Relaxed crystal structures

NaIrO3 (Imma), relaxed in r2SCAN:
{"group": "Imma", "cell": {"a": 5.381, "b": 7.519, "c": 5.372}, "sites": [["Na", "4e", 0, 0.25, 0.5184], ["Ir", "4a", 0, 0, 0], ["O", "4e", 0, 0.25, 0.109], ["O", "8g", 0.25, 0.9437, 0.25]]}

IrO2F2 (Fdd2), relaxed in r2SCAN:
{"group": "Fdd2", "cell": {"a": 9.126, "b": 8.849, "c": 5.849}, "sites": [["Ir", "8a", 0, 0, 0], ["O", "16b", 0.1517, 0.1385, 0.0244], ["F", "16b", 0.0938, 0.8876, 0.2326]]}

IrO2F2 (I41md), relaxed in r2SCAN:
{"group": "I4_1md", "cell": {"a": 6.779, "c": 5.899}, "sites": [["Ir", "4a", 0, 0, 0], ["O", "8b", 0, 0.2031, 0.8168], ["F", "8b", 0, 0.2094, 0.2745]]}

IrOF2 (C2/c), relaxed in r2SCAN:
{"group": "C2/c", "cell": {"a": 8.302, "b": 5.124, "c": 6.99, "beta": 140.81}, "sites": [["Ir", "4a", 0, 0, 0], ["O", "4e", 0, 0.1459, 0.25], ["F", "8f", 0.3373, 0.1686, 0.256]]}

IrO2F2 (P21/c), relaxed in r2SCAN:
{"group": "P2_1/c", "cell": {"a": 5.641, "b": 4.802, "c": 5.135, "beta": 119.21}, "sites": [["Ir", "2a", 0, 0, 0], ["O", "4e", 0.8988, 0.1799, 0.2549], ["F", "4e", 0.352, 0.1445, 0.2199]]}

IrOF3 (Cc), relaxed in r2SCAN:
{"group": "Cc", "cell": {"a": 5.65, "b": 8.918, "c": 5.531, "beta": 119.7}, "sites": [["Ir", "4a", 0, 0.8878, 0], ["O", "4a", 0.1391, 0.0043, 0.3106], ["F", "4a", 0.8413, 0.7428, 0.6741], ["F", "4a", 0.8339, 0.7537, 0.1313], ["F", "4a", 0.6739, 0.9967, 0.8188]]}

IrOF3 (Cc), relaxed in r2SCAN:
{"group": "Cc", "cell": {"a": 5.816, "b": 9.707, "c": 5.485, "beta": 121.32}, "sites": [["Ir", "4a", 0, 0.871, 0], ["O", "4a", 0.9084, 0.7846, 0.2141], ["F", "4a", 0.1393, 0.033, 0.2566], ["F", "4a", 0.8771, 0.7173, 0.7211], ["F", "4a", 0.6771, 0.9649, 0.7585]]}

IrO2F2 (Cc), relaxed in r2SCAN:
{"group": "Cc", "cell": {"a": 5.819, "b": 9.066, "c": 5.503, "beta": 120.86}, "sites": [["Ir", "4a", 0, 0.8914, 0], ["O", "4a", 0.1583, 0.013, 0.3157], ["O", "4a", 0.6952, 0.9851, 0.8154], ["F", "4a", 0.8561, 0.7341, 0.6942], ["F", "4a", 0.884, 0.7616, 0.1849]]}
